Relaxed surfaces of In5SnTeSb3 (C2221)

Miller indices refer to the conventional cell with roughly a = 6.6 Å, b = 32.8 Å, c = 6.6 Å. A slab's termination, or an adsorbate's site, needn't be the most stable one. Unless it was free, the lattice is the bulk crystal's, which may come from another functional.

A (101) slab (50 In, 30 Sb, 10 Sn and 10 Te atoms), relaxed in r2SCAN+rVV10:
100
Lattice="9.239 0 0 0 32.9323 0 0 0 23.7834" pbc="T T F"
Sn 5.702 1.42 6.669
Sn 1.209 14.512 6.672
Sb 1.143 8.092 6.993
Sb 5.778 8.144 6.992
Sb 5.793 21.329 7.014
Sb 1.13 21.359 6.996
Sb 5.804 27.831 6.998
Sb 1.059 27.862 7.017
Te 1.176 1.772 7.236
Te 5.734 14.846 7.237
In 3.71 3.03 7.824
In 7.821 2.967 7.773
In 3.446 9.475 7.802
In 8.095 9.498 7.834
In 8.304 15.999 7.759
In 3.191 16.18 7.809
In 3.467 22.707 7.823
In 8.078 22.718 7.842
In 3.443 29.101 7.787
In 8.032 29.335 7.855
In 5.836 0.254 9.305
In 1.155 13.355 9.309
Sb 8.059 5.14 9.546
In 1.159 6.755 9.502
In 5.773 6.815 9.509
Te 8.088 18.278 9.544
In 1.245 19.993 9.493
In 5.652 19.952 9.5
In 1.124 26.514 9.521
In 5.795 26.51 9.517
Te 3.46 31.413 9.521
In 1.049 0.16 9.625
Sb 3.42 11.641 9.567
Sb 8.101 11.676 9.6
In 5.741 13.252 9.643
Sn 3.428 18.273 9.614
Sb 3.46 24.895 9.577
Sn 8.027 31.474 9.607
Sb 3.49 5.136 9.665
Sb 8.08 24.838 9.655
In 8.203 3.473 11.825
In 3.576 16.586 11.819
In 3.482 23.183 11.833
In 8.092 29.765 11.807
Sn 1.166 1.764 11.892
Te 5.785 1.795 11.892
Sb 1.166 8.324 11.892
Sb 5.785 8.381 11.892
In 3.458 10.009 11.884
In 8.112 10.009 11.899
Te 1.166 14.884 11.892
Sn 5.785 14.884 11.892
Sb 1.166 21.541 11.892
Sb 5.785 21.512 11.892
Sb 1.166 28.104 11.892
Sb 5.785 28.097 11.892
In 3.367 3.473 11.959
In 7.995 16.586 11.964
In 8.088 23.183 11.95
In 3.478 29.765 11.976
Sb 8.081 5.136 14.118
In 5.829 13.252 14.14
Sb 3.491 24.838 14.128
In 1.283 0.16 14.158
Sb 3.511 5.14 14.238
Sb 8.15 11.641 14.216
Sb 3.47 11.676 14.183
Te 3.483 18.278 14.239
Sn 8.142 18.273 14.169
Sb 8.111 24.895 14.206
Sn 3.544 31.474 14.177
In 1.172 6.755 14.281
In 5.798 6.815 14.274
In 1.086 19.993 14.291
In 5.919 19.952 14.283
In 1.208 26.514 14.263
In 5.776 26.51 14.266
Te 8.111 31.413 14.263
In 5.735 0.254 14.479
In 1.177 13.355 14.475
In 3.476 9.498 15.949
In 3.493 22.718 15.941
In 3.539 29.335 15.929
In 3.75 2.967 16.011
In 7.861 3.03 15.96
In 8.124 9.475 15.982
In 3.266 15.999 16.024
In 8.379 16.18 15.975
In 8.103 22.707 15.96
In 8.128 29.101 15.996
Te 1.156 1.772 16.548
Te 5.837 14.846 16.546
Sb 1.188 8.092 16.791
Sb 5.793 8.144 16.792
Sb 5.777 21.329 16.77
Sb 1.201 21.359 16.787
Sb 5.767 27.831 16.786
Sb 1.273 27.862 16.766
Sn 5.869 1.42 17.115
Sn 1.122 14.512 17.112

A (150) slab (30 In, 18 Sb, 6 Sn and 6 Te atoms), relaxed in r2SCAN+rVV10:
60
Lattice="6.5637 0 0 0 23.138 0 0 0 26.1075" pbc="T T F"
Sn 1.371 5.832 6.719
Sb 1.553 15.011 6.95
Sb 1.51 19.612 6.878
Sb 1.551 10.4 6.98
Te 1.681 1.146 7.232
In 2.873 8.024 7.794
In 2.894 12.696 7.845
In 2.896 17.334 7.782
In 2.852 3.728 7.862
In 2.968 21.769 7.903
In 0.055 19.671 9.32
In 0.272 5.894 9.375
In 0.14 10.376 9.436
In 0.118 14.984 9.398
Sb 5.026 8.091 9.636
Sb 5.052 12.683 9.634
Sb 5.057 17.32 9.565
In 0.128 1.09 9.662
Te 5.061 3.516 9.725
Sn 5.086 21.96 9.671
Sb 1.74 15.008 11.748
Sb 1.741 5.835 11.842
Sb 1.728 10.427 11.822
Te 1.749 19.666 11.78
Sn 1.744 1.202 11.922
In 3.4 12.711 11.95
In 3.441 17.264 11.919
In 3.406 22.109 11.898
In 3.401 8.14 11.969
In 3.312 3.49 12.124
In 0.03 15.08 13.983
In 0.119 10.43 14.138
In 0.159 1.306 14.188
In 0.118 5.859 14.158
Sn 5.026 17.368 14.185
In 0.124 19.599 14.21
Sb 5.009 8.143 14.286
Sb 5.023 12.735 14.265
Te 5.031 22.042 14.327
Sb 5.022 3.562 14.36
Te 1.779 15.054 16.382
In 3.41 17.48 16.446
Sn 1.805 19.748 16.437
Sb 1.775 1.25 16.542
Sb 1.77 5.887 16.474
Sb 1.744 10.479 16.471
In 3.4 3.586 16.709
In 3.422 8.194 16.671
In 3.553 12.676 16.732
In 3.337 22.037 16.787
In 6.134 14.842 18.245
In 6.249 19.939 18.205
In 6.178 1.236 18.326
In 6.175 5.874 18.262
In 6.155 10.546 18.314
Te 4.963 17.424 18.876
Sb 4.833 8.17 19.127
Sb 4.835 3.559 19.158
Sb 4.792 22.096 19.23
Sn 4.653 12.739 19.388

A (051) slab (50 In, 30 Sb, 10 Sn and 10 Te atoms), relaxed in r2SCAN+rVV10:
100
Lattice="6.5021 0 0 0 46.493 0 0 0 23.7974" pbc="T T F"
Sn 6.282 41.855 6.507
Sn 6.282 0.095 6.609
Sb 6.4 32.516 6.812
Sb 6.414 37.191 6.769
Sb 6.366 27.862 6.873
Sb 6.341 4.802 7.062
Sb 6.353 9.326 7.155
Sb 6.329 13.862 7.176
Te 0 23.165 7.225
Te 6.495 18.475 7.362
In 1.21 39.641 7.516
In 1.096 44.194 7.493
In 1.229 34.897 7.609
In 1.107 2.343 7.705
In 1.232 30.209 7.664
In 1.352 25.686 7.817
In 1.267 7.021 7.971
In 1.276 11.552 8.012
In 1.443 20.836 8.015
In 1.331 15.991 8.076
In 5.178 41.85 9.139
In 5.043 37.311 9.238
In 5.217 0.033 9.256
In 4.935 27.93 9.325
In 5.01 32.632 9.279
Sb 3.384 39.592 9.34
Sb 3.417 34.955 9.367
Te 3.357 44.168 9.405
Sb 3.392 30.284 9.452
Te 3.355 2.38 9.582
In 5.137 4.712 9.64
In 4.894 23.229 9.627
Sn 3.457 25.591 9.585
In 5.072 9.233 9.706
Sb 3.381 6.968 9.798
Sb 3.388 11.539 9.834
In 5.076 13.79 9.752
In 4.978 18.473 9.844
Sn 3.531 20.832 9.795
Sb 3.439 16.132 9.863
In 1.751 34.965 11.636
In 1.76 39.576 11.635
Sb 0.118 32.618 11.655
Sb 0.097 37.246 11.656
Sb 0.07 41.836 11.67
In 1.654 44.211 11.746
Sn 0.035 46.487 11.736
Te 0.124 27.92 11.793
In 1.8 30.353 11.797
In 1.588 2.317 11.899
In 1.881 25.563 11.899
In 1.8 20.773 12
Te 0.124 23.206 12.004
Sn 0.035 4.64 12.061
In 1.654 6.915 12.051
Sb 0.07 9.29 12.127
Sb 0.097 13.88 12.141
Sb 0.118 18.508 12.142
In 1.76 11.55 12.163
In 1.751 16.161 12.161
Sb 3.439 34.994 13.934
Sn 3.531 30.294 14.002
In 4.978 32.653 13.953
In 5.076 37.336 14.045
Sb 3.388 39.588 13.963
Sb 3.381 44.158 14
In 5.072 41.893 14.091
Te 3.355 2.253 14.215
Sn 3.457 25.535 14.213
In 4.894 27.897 14.17
In 5.137 46.414 14.157
Sb 3.392 20.842 14.345
Te 3.357 6.958 14.392
Sb 3.417 16.172 14.431
In 5.217 4.6 14.542
Sb 3.384 11.534 14.457
In 5.01 18.494 14.518
In 4.935 23.197 14.472
In 5.043 13.815 14.559
In 5.178 9.276 14.658
In 1.331 35.135 15.722
In 1.443 30.291 15.783
In 1.276 39.574 15.786
In 1.267 44.105 15.827
In 1.352 25.44 15.98
In 1.107 2.29 16.093
In 1.232 20.917 16.134
In 1.229 16.229 16.189
In 1.096 6.932 16.305
In 1.21 11.486 16.281
Te 6.495 32.651 16.435
Te 0 27.961 16.572
Sb 6.329 37.264 16.621
Sb 6.353 41.8 16.643
Sb 6.341 46.324 16.735
Sb 6.366 23.265 16.925
Sb 6.414 13.935 17.029
Sb 6.4 18.61 16.986
Sn 6.282 4.539 17.189
Sn 6.282 9.271 17.29

A (111) slab (30 In, 18 Sb, 6 Sn and 6 Te atoms), relaxed in r2SCAN+rVV10 with the first 20 atoms held:
60
Lattice="9.239 0 0 2.288 16.6273 0 0 0 27.4674" pbc="T T F"
Te 1.122 2.147 11.746
Sn 5.742 2.137 11.745
In 3.534 3.802 11.954
In 7.949 3.795 12.001
Sb 10.361 8.601 12.651
Sb 5.742 8.668 12.661
In 3.407 10.247 12.865
In 8.077 10.242 12.898
Te 5.742 15.122 13.566
Sn 10.361 15.132 13.567
In 5.862 0.174 13.701
In 1.045 0.147 13.898
Sb 3.454 5.067 14.488
Sb 8.073 5.115 14.494
In 1.161 6.7 14.742
In 5.747 6.707 14.692
Sb 3.454 11.513 15.392
Sb 8.073 11.561 15.399
In 10.406 13.164 15.52
In 5.741 13.136 15.723
Sn 1.18 2.47 6.518
Te 5.877 2.769 7.12
In 8.419 3.94 7.845
Sb 5.75 9.048 7.772
Sb 10.372 9.084 7.768
In 3.269 3.851 7.863
In 3.45 10.31 8.779
In 8.052 10.303 8.774
Te 10.495 15.746 8.794
In 1.161 1.007 9.016
In 5.991 0.844 9.228
Sn 5.842 16.135 9.434
Sb 3.448 5.765 9.924
Sb 8.088 5.753 9.958
In 1.143 7.41 10.071
In 5.767 7.405 10.1
Sb 3.402 12.24 10.814
Sb 8.117 12.21 10.818
In 5.771 13.771 10.956
In 10.369 13.956 11.058
Sn 1.108 1.502 16.332
Te 5.721 1.484 16.291
In 3.36 3.143 16.606
In 8.087 3.143 16.552
Sb 1.152 8.024 17.232
Sb 5.783 8.004 17.191
In 3.487 9.621 17.538
In 8.075 9.647 17.527
In 3.702 15.764 17.816
Te 10.352 14.489 18.113
Sn 6.24 14.667 18.094
In 1.131 5.575 18.637
In 5.768 5.622 18.655
In 5.938 0.135 19.107
Sb 8.038 4.102 19.246
Sb 3.481 4.147 19.276
In 5.82 12.257 19.426
In 10.44 11.975 19.51
Sb 3.586 10.673 20.167
Sb 8.06 10.651 20.172

A (061) slab (30 In, 18 Sb, 6 Sn and 6 Te atoms), relaxed in r2SCAN+rVV10 with the first 22 atoms held:
60
Lattice="6.5021 0 0 -3.251 25.6686 0 0 0 26.7415" pbc="T T F"
Sn 0 4.849 11.15
In 1.485 2.518 11.381
Sn 0 0.186 11.611
In -1.714 23.563 11.881
Sb 3.251 21.2 12.061
In -1.632 18.89 12.22
Sb 3.251 16.589 12.459
In -1.619 14.286 12.609
Sb 3.251 11.99 12.843
In 4.965 9.745 13.057
Te 3.251 7.373 13.248
In 5.017 5.035 13.486
Te 3.251 2.697 13.724
In 4.965 0.326 13.914
Sb 0 23.749 14.128
In 1.632 21.453 14.363
Sb 0 19.15 14.513
In 1.619 16.849 14.752
Sb 0 14.539 14.911
In 1.537 12.176 15.091
Sn 0 9.884 15.361
In 1.485 7.553 15.591
Sn 2.764 20.857 6.945
Sb 3.039 16.244 7.569
Sb 3.034 11.586 7.984
In -2.963 23.428 7.954
In -2.167 18.746 8.09
Sb 2.985 6.95 8.342
In 4.387 14.007 8.571
Te 3.195 2.206 8.982
In 4.363 9.325 8.992
In 1.826 25.547 9.235
In 4.405 4.747 9.365
Te -0.189 23.377 9.463
In 1.688 21.034 9.619
Sb -0.004 18.759 9.933
In 1.705 16.491 10.058
Sb 0.052 14.174 10.339
In 1.673 11.864 10.457
Sb 0.053 9.534 10.74
In 1.536 7.132 10.775
Sn 0.096 5.166 15.791
In 1.601 2.854 16.179
Sb 0.047 0.5 16.269
In -1.543 23.854 16.515
Sb 3.319 21.543 16.64
In -1.515 19.248 16.919
Sb 3.356 16.928 17.01
In 4.379 10.056 17.158
In -1.391 14.691 17.38
In 4.503 5.169 17.573
Te 2.978 12.557 17.591
Te 3.058 7.699 18.029
In 4.41 0.672 18.052
In 1.177 21.678 18.432
Sb 3.002 3.061 18.649
In 1.158 16.953 18.794
Sb -0.212 24.08 19.022
Sn 0.607 14.19 19.409
Sb -0.156 19.396 19.414

A (170) slab (30 In, 18 Sb, 6 Sn and 6 Te atoms), relaxed in r2SCAN+rVV10 with the first 24 atoms held:
60
Lattice="6.5637 0 0 0 28.0897 0 0 0 26.8764" pbc="T T F"
Sb 4.923 20.801 11.33
In 3.226 6.726 11.439
In 6.508 23.13 11.625
Sb 1.641 9.055 11.735
In 3.252 11.346 12.117
Sn 4.923 25.359 12.083
Sb 1.641 13.631 12.512
In 0 27.542 12.567
In 3.311 15.886 12.846
Te 4.923 1.869 12.895
In 0.056 4.235 13.241
Sb 1.641 18.138 13.197
In 3.338 20.353 13.635
Sb 4.923 6.45 13.68
In 0.03 8.702 14.03
Te 1.641 22.719 13.981
In 3.282 25.135 14.309
Sb 4.923 10.957 14.364
In 6.534 13.242 14.759
Sn 1.641 27.319 14.793
Sb 4.923 15.533 15.142
In 3.226 1.458 15.251
In 6.508 17.862 15.437
Sb 1.641 3.787 15.546
Sn 2.302 8.96 7.33
Sb 1.491 14.176 7.66
In 2.831 11.696 8.14
Sb 1.409 18.832 8.434
In 2.789 16.376 8.823
Te 4.532 7.424 8.94
Sb 1.298 23.393 9.119
In 0.201 9.4 9.298
In 5.064 4.415 9.499
In 2.744 21.013 9.579
Sb 5.043 11.626 9.903
In 0.112 13.914 10.133
Te 1.527 28.01 10.133
In 2.81 25.401 10.317
Sb 4.968 16.169 10.564
Sn 1.269 4.767 10.693
In 2.788 2.41 10.925
In 6.561 18.483 10.881
In 3.279 6.105 15.995
In 6.07 22.178 15.952
Sn 4.551 19.821 16.184
Sb 1.686 8.419 16.312
In 6.092 27.277 16.56
In 3.393 10.674 16.744
Te 4.809 24.668 16.743
Sb 1.761 12.962 16.974
In 6.026 3.575 17.297
In 1.782 20.173 17.377
In 3.483 15.188 17.579
Sb 4.579 1.195 17.757
Te 1.25 17.164 17.936
In 6.071 8.212 18.053
Sb 4.691 5.756 18.442
In 6.113 12.892 18.736
Sb 4.773 10.412 19.217
Sn 5.584 15.628 19.546

A (131) slab (30 In, 18 Sb, 6 Sn and 6 Te atoms), relaxed in r2SCAN+rVV10 with the first 24 atoms held:
60
Lattice="9.239 0 0 -2.3751 17.8646 0 0 0 26.9018" pbc="T T F"
In -1.257 12.229 11.186
In 3.414 12.216 11.216
Sb 8.03 6.806 11.428
Sb 3.41 6.851 11.447
In 1.084 8.339 12.045
In 5.737 8.32 12.092
Te 1.122 2.894 12.287
Sn 5.742 2.885 12.284
In 3.534 4.44 12.912
In 7.949 4.422 12.956
Te 1.079 16.762 13.111
Sn 5.698 16.771 13.115
In 5.862 0.487 13.672
In 1.045 0.409 13.856
Sb -1.209 12.805 13.952
Sb 3.41 12.85 13.971
In 5.743 14.369 14.499
In 1.078 14.29 14.688
Sb 1.122 8.901 14.815
Sb 5.742 8.963 14.841
In 3.407 10.437 15.444
In -1.162 10.425 15.474
Sb 3.454 5.014 15.685
Sb 8.073 5.059 15.704
Sb 3.427 8.337 6.88
Sb 8.024 8.398 6.861
Te 5.75 4.533 7.899
In 1.112 9.305 8.184
In 5.718 9.335 8.155
In 7.979 6.177 8.622
Sn 1.092 4.623 8.705
In 3.483 6.132 8.675
Te 8.047 0.517 8.776
Sb -1.319 14.439 9.421
Sb 3.488 14.393 9.431
Sn 3.618 0.499 9.54
In 1.152 1.904 9.48
In 5.872 2.197 9.558
In 1.096 15.593 10.247
In 5.685 15.89 10.451
Sb 1.081 10.736 10.594
Sb 5.703 10.673 10.604
In 1.165 6.54 16.435
In 5.747 6.576 16.415
Te 5.712 0.957 16.602
In 8.155 2.435 16.591
Sn 1.101 0.726 16.739
In 3.269 2.431 16.666
Te 5.643 14.747 17.382
Sn 1.593 14.933 17.454
In -1.021 15.848 17.514
Sb 3.635 10.974 18.245
In 1.143 12.241 18.159
Sb -1.367 11.028 18.257
In 3.679 16.606 18.936
In 3.444 8.296 18.972
In 8.093 8.334 18.964
Sb 5.778 6.715 19.238
Sb 1.137 6.71 19.262
In 5.73 12.672 19.733
